Relaxed structures: TiB2 on AlGaAs2(110)

The contact is strained to fit the semiconductor's face, in one or more orientations, and the learned potential PET-MAD chose the terminations. DFT then relaxed each cell, with the semiconductor's middle held.

A periodic cell with two interfaces (Al28As58B90Ga28Ti54), relaxed in r2SCAN:
258
Lattice="8.0294 5.6667 0 -8.0294 5.6667 0 0.2163 -0.3062 42.9607" pbc="T T T"
Al -2.007 2.833 0
Al 2.007 2.833 0
As -4.015 4.245 0
As 0 4.245 0
As 4.015 4.245 0
Al -2.007 8.5 0
Al 2.007 8.5 0
As 0 9.911 0
Ga 0 0 2.007
As -2.007 1.422 2.007
As 2.007 1.422 2.007
Ga -4.015 5.667 2.007
Ga 0 5.667 2.007
Ga 4.015 5.667 2.007
As -2.007 7.089 2.007
As 2.007 7.089 2.007
Al -2.007 2.833 4.015
Al 2.007 2.833 4.015
As -4.015 4.245 4.015
As 0 4.245 4.015
As 4.015 4.245 4.015
Al -2.007 8.5 4.015
Al 2.007 8.5 4.015
As 0 9.911 4.015
Ga 0 0 6.022
As -2.007 1.422 6.022
As 2.007 1.422 6.022
Ga -4.015 5.667 6.022
Ga 0 5.667 6.022
Ga 4.015 5.667 6.022
As -2.007 7.089 6.022
As 2.007 7.089 6.022
Al -2.018 2.837 8.027
As -0.009 4.231 8.011
As 3.991 4.232 8.012
Al -2.029 8.517 8.027
Al 2.02 8.512 8.013
As 0.012 9.897 8.022
Al 2 2.795 8.087
As -4.019 4.278 8.072
Ga -0.09 5.733 9.935
Ga 0.066 -0.04 10.039
Ga 3.997 5.698 9.968
As 1.975 7.046 9.965
As 6.08 6.984 9.957
As -2.075 7.151 10.065
As 2.004 1.45 10.205
Ga -4.003 5.649 10.152
Al -1.875 2.617 11.988
As -3.91 3.976 12.012
As 3.95 4.401 12.034
As -0.204 4.457 11.972
Al 2.054 8.352 12.004
Al -2.079 8.632 12.03
As 0.075 9.808 12.016
Al 1.847 3.14 12.056
As -1.611 1.389 14.317
Ga -0.647 5.53 14.297
Ga -3.25 4.001 14.432
Ga 3.881 5.122 14.41
As 2.108 7.576 14.411
Ga 0.327 10.133 14.444
As -2.264 8.192 14.499
As 1.292 3.232 14.597
As -5.05 6.187 14.592
Ti 0.709 1.022 15.98
Ti 3.505 2.845 16.005
Ti -1.015 3.439 16.014
Ti -5.491 4.056 16.043
Ti 6.128 4.781 15.996
Ti 1.665 5.406 16.013
Ti -2.755 6.061 16.025
Ti 4.325 7.313 15.999
Ti -0.083 7.856 15.988
B -3.249 3.805 16.813
B 3.909 5.076 16.798
B -0.543 5.695 16.817
B -5.018 6.323 16.795
B 0.317 10.096 16.797
B -1.468 1.294 16.88
B 1.216 3.179 16.855
B 2.109 7.57 16.888
B -2.321 8.221 16.871
B 2.115 1.916 17.664
B -2.356 2.55 17.688
B 4.8 3.817 17.674
B 0.329 4.435 17.684
B -4.131 5.066 17.67
B 7.463 5.699 17.676
B 3.014 6.322 17.685
B -1.432 6.956 17.688
B 1.209 8.834 17.689
Ti -6.37 5.38 18.541
Ti -0.124 2.23 18.573
Ti 2.568 4.121 18.55
Ti -1.896 4.754 18.559
Ti 5.241 6.014 18.56
Ti 0.781 6.634 18.574
Ti -3.673 7.273 18.559
Ti 3.444 8.527 18.573
Ti -1.008 9.16 18.556
B 2.117 1.915 19.431
B -2.35 2.55 19.447
B 4.793 3.81 19.44
B 0.331 4.435 19.444
B -4.133 5.069 19.432
B 7.469 5.691 19.442
B 3.011 6.321 19.448
B -1.447 6.955 19.446
B 1.216 8.843 19.448
B -1.455 1.288 20.306
B 1.225 3.174 20.3
B -3.241 3.809 20.304
B 3.902 5.066 20.306
B -0.56 5.694 20.308
B -5.024 6.326 20.298
B 2.114 7.583 20.309
B -2.341 8.216 20.304
B 0.328 10.101 20.307
Ti 0.778 0.97 21.172
Ti 3.454 2.861 21.172
Ti -1.008 3.492 21.176
Ti -5.469 4.122 21.175
Ti 6.13 4.751 21.179
Ti 1.669 5.378 21.178
Ti -2.793 6.012 21.173
Ti 4.344 7.27 21.177
Ti -0.114 7.899 21.179
B -1.453 1.287 22.05
B 1.223 3.174 22.046
B -3.24 3.808 22.048
B -5.023 6.325 22.046
B -2.346 8.213 22.048
B 3.9 5.065 22.05
B -0.56 5.695 22.051
B 2.114 7.585 22.052
B 0.331 10.103 22.052
B 2.116 1.915 22.912
B -2.346 2.547 22.912
B 4.792 3.806 22.914
B 0.33 4.434 22.912
B -4.131 5.066 22.914
B 7.469 5.693 22.917
B 3.005 6.326 22.915
B -1.454 6.955 22.914
B 1.224 8.845 22.918
Ti -0.115 2.229 23.786
Ti 2.56 4.121 23.787
Ti -1.9 4.75 23.785
Ti -6.36 5.379 23.792
Ti 5.238 6.01 23.787
Ti 0.776 6.64 23.79
Ti -3.684 7.269 23.784
Ti 3.452 8.531 23.791
Ti -1.007 9.156 23.792
B 2.117 1.916 24.655
B -2.345 2.545 24.654
B 4.79 3.806 24.657
B 0.329 4.433 24.654
B -4.127 5.068 24.659
B 7.47 5.692 24.663
B 3.005 6.327 24.658
B -1.458 6.953 24.657
B 1.221 8.844 24.665
B -1.455 1.287 25.521
B 1.226 3.17 25.515
B -3.232 3.806 25.518
B 3.895 5.069 25.516
B -0.569 5.693 25.515
B -5.021 6.329 25.525
B 2.113 7.587 25.529
B -2.345 8.21 25.522
B 0.333 10.099 25.533
Ti 0.784 0.971 26.415
Ti 3.455 2.865 26.401
Ti -1.005 3.483 26.388
Ti -5.46 4.124 26.401
Ti 6.122 4.747 26.388
Ti 1.662 5.378 26.385
Ti -2.792 6.012 26.406
Ti 4.348 7.27 26.407
Ti -0.127 7.898 26.42
B -1.458 1.287 27.278
B 1.23 3.171 27.274
B -3.217 3.806 27.274
B 3.887 5.068 27.271
B -0.577 5.685 27.269
B -5.015 6.333 27.291
B 2.113 7.582 27.287
B -2.349 8.217 27.287
B 0.331 10.1 27.3
B 4.775 3.81 28.081
B 0.324 4.42 28.072
B -4.104 5.071 28.089
B 7.461 5.699 28.109
B 2.125 1.928 28.197
B -2.33 2.544 28.174
B 2.995 6.325 28.169
B -1.466 6.948 28.193
B 1.225 8.837 28.164
Ti -0.115 2.259 28.934
Ti 2.533 4.168 28.948
Ti 5.227 5.95 28.939
Ti 0.756 6.567 28.899
Ti 3.483 8.58 28.932
Ti -1.867 4.711 28.959
Ti -6.305 5.352 28.961
Ti -3.683 7.297 28.96
Ti -1.077 9.212 28.985
As 7.547 5.77 30.359
As 1.19 8.66 30.372
As 0.322 4.429 30.541
As -4.022 5.034 30.469
Al 2.989 6.506 30.55
Al -1.452 6.97 30.537
Al 2.105 1.981 30.566
Al -2.414 2.366 30.646
As 4.595 3.928 30.643
Ga 0.054 0.003 32.933
As 2.17 1.278 32.918
Ga -3.862 5.467 32.945
As 2.331 6.529 32.942
As -1.701 6.686 32.949
As -2.021 1.341 32.966
Ga 4.364 5.123 33.011
Ga 0.279 5.197 32.973
Al 2.228 8.157 34.845
As 0.229 9.661 34.81
As -3.869 3.99 34.917
Al -1.699 8.163 34.912
Al -1.878 2.597 35.005
Al 2.218 2.554 34.975
As 4.3 3.826 35.033
As 0.193 3.884 35.003
Ga -3.798 5.36 36.939
Ga 0.216 5.36 36.939
Ga 4.231 5.36 36.939
As -5.806 6.783 36.939
As -1.791 6.783 36.939
As 2.224 6.783 36.939
As 6.238 6.783 36.939
Ga 0.216 11.027 36.939
Al -1.791 2.527 38.946
Al 2.224 2.527 38.946
As -3.798 3.938 38.946
As 0.216 3.938 38.946
As 4.231 3.938 38.946
Al -1.791 8.194 38.946
Al 2.224 8.194 38.946
As 0.216 9.605 38.946
Ga -3.798 5.36 40.953
Ga 0.216 5.36 40.953
Ga 4.231 5.36 40.953
As -5.806 6.783 40.953
As -1.791 6.783 40.953
As 2.224 6.783 40.953
As 6.238 6.783 40.953
Ga 0.216 11.027 40.953

A periodic cell with two interfaces (Al24As55B88Ga27Ti55), relaxed in r2SCAN:
249
Lattice="8.0294 0 0 0 11.3334 0 -0.8007 -0.0088 41.355" pbc="T T T"
Al 2.007 2.833 0
Al 6.022 2.833 0
As 0 4.245 0
As 4.015 4.245 0
Al 2.007 8.5 0
Al 6.022 8.5 0
As 0 9.911 0
As 4.015 9.911 0
Ga 0 0 2.007
Ga 4.015 0 2.007
As 2.007 1.422 2.007
As 6.022 1.422 2.007
Ga 0 5.667 2.007
Ga 4.015 5.667 2.007
As 2.007 7.089 2.007
As 6.022 7.089 2.007
Al 2.007 2.833 4.015
Al 6.022 2.833 4.015
As 0 4.245 4.015
As 4.015 4.245 4.015
Al 2.007 8.5 4.015
Al 6.022 8.5 4.015
As 0 9.911 4.015
As 4.015 9.911 4.015
Ga 0 0 6.022
Ga 4.015 0 6.022
As 2.007 1.422 6.022
As 6.022 1.422 6.022
Ga 0 5.667 6.022
Ga 4.015 5.667 6.022
As 2.007 7.089 6.022
As 6.022 7.089 6.022
As 3.938 4.007 7.714
As 4.117 9.872 7.926
As -0.03 4.298 8.05
Al 2.1 8.535 8.01
As 0.053 9.88 7.977
Al 6.108 8.476 8.054
Al 1.902 2.727 8.211
Al 6.026 2.78 8.182
Ga 3.588 5.516 9.549
Ga 0.052 5.616 10.237
Ga 3.972 10.551 10.237
As 1.931 0.847 10.272
As 2.617 7.665 10.284
Ga -0.125 10.626 10.284
As 6.019 1.414 10.381
As 6.306 8.036 10.505
As 2.117 3.762 10.603
As 5.603 4.743 10.616
Ti 4.313 8.348 12.331
Ti 2.092 10.386 12.342
Ti 5.061 0.093 12.428
Ti -0.074 1.065 12.365
Ti 2.823 2.119 12.43
Ti 3.605 5.175 12.355
Ti 6.511 6.256 12.441
Ti 1.318 7.273 12.412
Ti 5.787 3.108 12.458
Ti 0.639 4.206 12.514
Ti 7.237 9.321 12.46
B 3.331 0.39 13.922
B 1.628 0.745 13.94
B 4.552 1.775 13.947
B 1.145 2.457 13.946
B 7.469 2.795 13.949
B 4.068 3.497 13.934
B 1.876 5.56 13.922
B 4.78 6.591 13.905
B 3.079 6.939 13.901
B 2.605 8.649 13.895
B 0.905 9.001 13.93
B 5.516 9.675 13.92
B 3.812 10.02 13.919
B 0.422 10.71 13.938
B 6.744 11.054 13.941
B 6.265 1.424 13.962
B 2.36 3.841 13.965
B 6.965 4.526 13.97
B 5.268 4.874 13.972
B 0.159 5.91 13.981
B 7.699 7.617 13.955
B 5.993 7.968 13.952
Ti 5.036 0.057 15.544
Ti -0.07 1.081 15.548
Ti 2.844 2.117 15.545
Ti 3.573 5.221 15.541
Ti 1.393 7.279 15.537
Ti 4.295 8.309 15.53
Ti 7.226 9.335 15.548
Ti 2.12 10.365 15.536
Ti 5.764 3.148 15.556
Ti 0.656 4.181 15.556
Ti 6.483 6.249 15.553
B 3.334 0.402 17.149
B 1.63 0.749 17.149
B 4.065 3.495 17.149
B 2.359 3.841 17.15
B 1.875 5.558 17.145
B 4.79 6.588 17.146
B 3.087 6.934 17.146
B -0.316 7.617 17.145
B 6.006 7.966 17.149
B 2.603 8.648 17.142
B 0.898 8.994 17.148
B 5.523 9.677 17.146
B 3.817 10.023 17.147
B 6.255 1.432 17.15
B 4.548 1.779 17.153
B 1.146 2.463 17.153
B 7.468 2.808 17.154
B 6.982 4.524 17.153
B 5.275 4.872 17.154
B 0.167 5.903 17.151
B 0.416 10.706 17.15
B 6.737 11.053 17.153
Ti 0.659 4.183 18.747
Ti 3.577 5.215 18.747
Ti 6.495 6.246 18.748
Ti 4.305 8.308 18.749
Ti 5.036 0.061 18.754
Ti -0.073 1.089 18.755
Ti 2.848 2.121 18.753
Ti 5.765 3.149 18.751
Ti 1.387 7.278 18.75
Ti 7.226 9.337 18.75
Ti 2.117 10.367 18.753
B 2.361 3.839 20.348
B 6.986 4.523 20.347
B 5.28 4.871 20.344
B 1.877 5.555 20.345
B 0.173 5.903 20.343
B 4.796 6.59 20.347
B 3.09 6.935 20.349
B -0.313 7.62 20.348
B 6.008 7.969 20.349
B 3.333 0.404 20.361
B 1.628 0.75 20.358
B 6.255 1.432 20.356
B 4.546 1.779 20.357
B 1.147 2.461 20.355
B 7.47 2.807 20.353
B 4.066 3.491 20.354
B 2.604 8.649 20.353
B 0.898 8.994 20.354
B 5.524 9.681 20.359
B 3.816 10.027 20.357
B 0.414 10.708 20.36
B 6.736 11.055 20.361
Ti 5.768 3.147 21.948
Ti 0.668 4.175 21.941
Ti 3.58 5.211 21.945
Ti 6.497 6.248 21.932
Ti 1.389 7.274 21.95
Ti 5.029 0.067 21.974
Ti -0.074 1.088 21.973
Ti 2.847 2.12 21.973
Ti 4.304 8.317 21.959
Ti 7.225 9.339 21.96
Ti 2.111 10.368 21.973
B 2.37 3.834 23.544
B 6.995 4.525 23.513
B 5.297 4.881 23.516
B 1.888 5.533 23.524
B 0.178 5.884 23.515
B 4.806 6.607 23.532
B 6.002 7.966 23.534
B 3.327 0.414 23.602
B 1.626 0.764 23.587
B 6.244 1.434 23.565
B 4.545 1.78 23.575
B 1.151 2.461 23.585
B 7.472 2.814 23.561
B 4.073 3.496 23.569
B 3.098 6.937 23.565
B -0.31 7.608 23.56
B 2.591 8.645 23.566
B 0.891 8.985 23.556
B 5.518 9.675 23.582
B 3.804 10.034 23.573
B 0.402 10.702 23.6
B 6.731 11.047 23.578
Ti 3.635 5.226 25.029
Ti 6.499 6.231 25.002
Ti 5.037 0.041 25.108
Ti -0.103 1.117 25.093
Ti 5.78 3.193 25.051
Ti 0.643 4.201 25.056
Ti 1.38 7.174 25.057
Ti 4.315 8.341 25.091
Ti 7.219 9.263 25.116
Ti 2.093 10.362 25.114
Ti 2.86 2.186 25.177
As 1.164 8.702 26.907
As 2.238 4.82 26.955
As 5.697 7.492 27.027
As 5.237 1.7 27.057
Ga 7.119 4.947 27.109
As 1.403 1.217 27.19
Ga 7.255 10.886 27.202
Ga 3.46 10.914 27.27
Al 5.162 2.791 29.247
As 3.073 4.131 29.25
Al 1.164 2.6 29.271
Al 5.384 8.455 29.281
Al 1.275 8.768 29.335
As 7.219 4.094 29.356
As 3.422 9.914 29.479
As 7.233 10.041 29.481
Ga 3.169 5.657 31.227
As 1.194 7.106 31.19
As 5.189 1.491 31.349
Ga 7.253 5.62 31.292
As 5.237 7.005 31.253
Ga 3.268 0.006 31.433
As 1.22 1.363 31.373
Ga 7.18 0.074 31.455
Al 1.228 2.835 33.328
Al 5.217 2.882 33.347
As 7.255 4.247 33.329
As 3.206 4.281 33.294
Al 5.219 8.439 33.29
Al 1.197 8.463 33.285
As 3.218 9.86 33.362
As 7.209 9.876 33.353
As 1.207 1.413 35.333
As 5.221 1.413 35.333
Ga 3.214 5.658 35.333
Ga 7.229 5.658 35.333
As 1.207 7.08 35.333
As 5.221 7.08 35.333
Ga 3.214 11.325 35.333
Ga 7.229 11.325 35.333
Al 1.207 2.825 37.34
Al 5.221 2.825 37.34
As 3.214 4.236 37.34
As 7.229 4.236 37.34
Al 1.207 8.491 37.34
Al 5.221 8.491 37.34
As 3.214 9.903 37.34
As 7.229 9.903 37.34
Ga 3.214 -0.009 39.348
Ga 7.229 -0.009 39.348
As 1.207 1.413 39.348
As 5.221 1.413 39.348
Ga 3.214 5.658 39.348
Ga 7.229 5.658 39.348
As 1.207 7.08 39.348
As 5.221 7.08 39.348
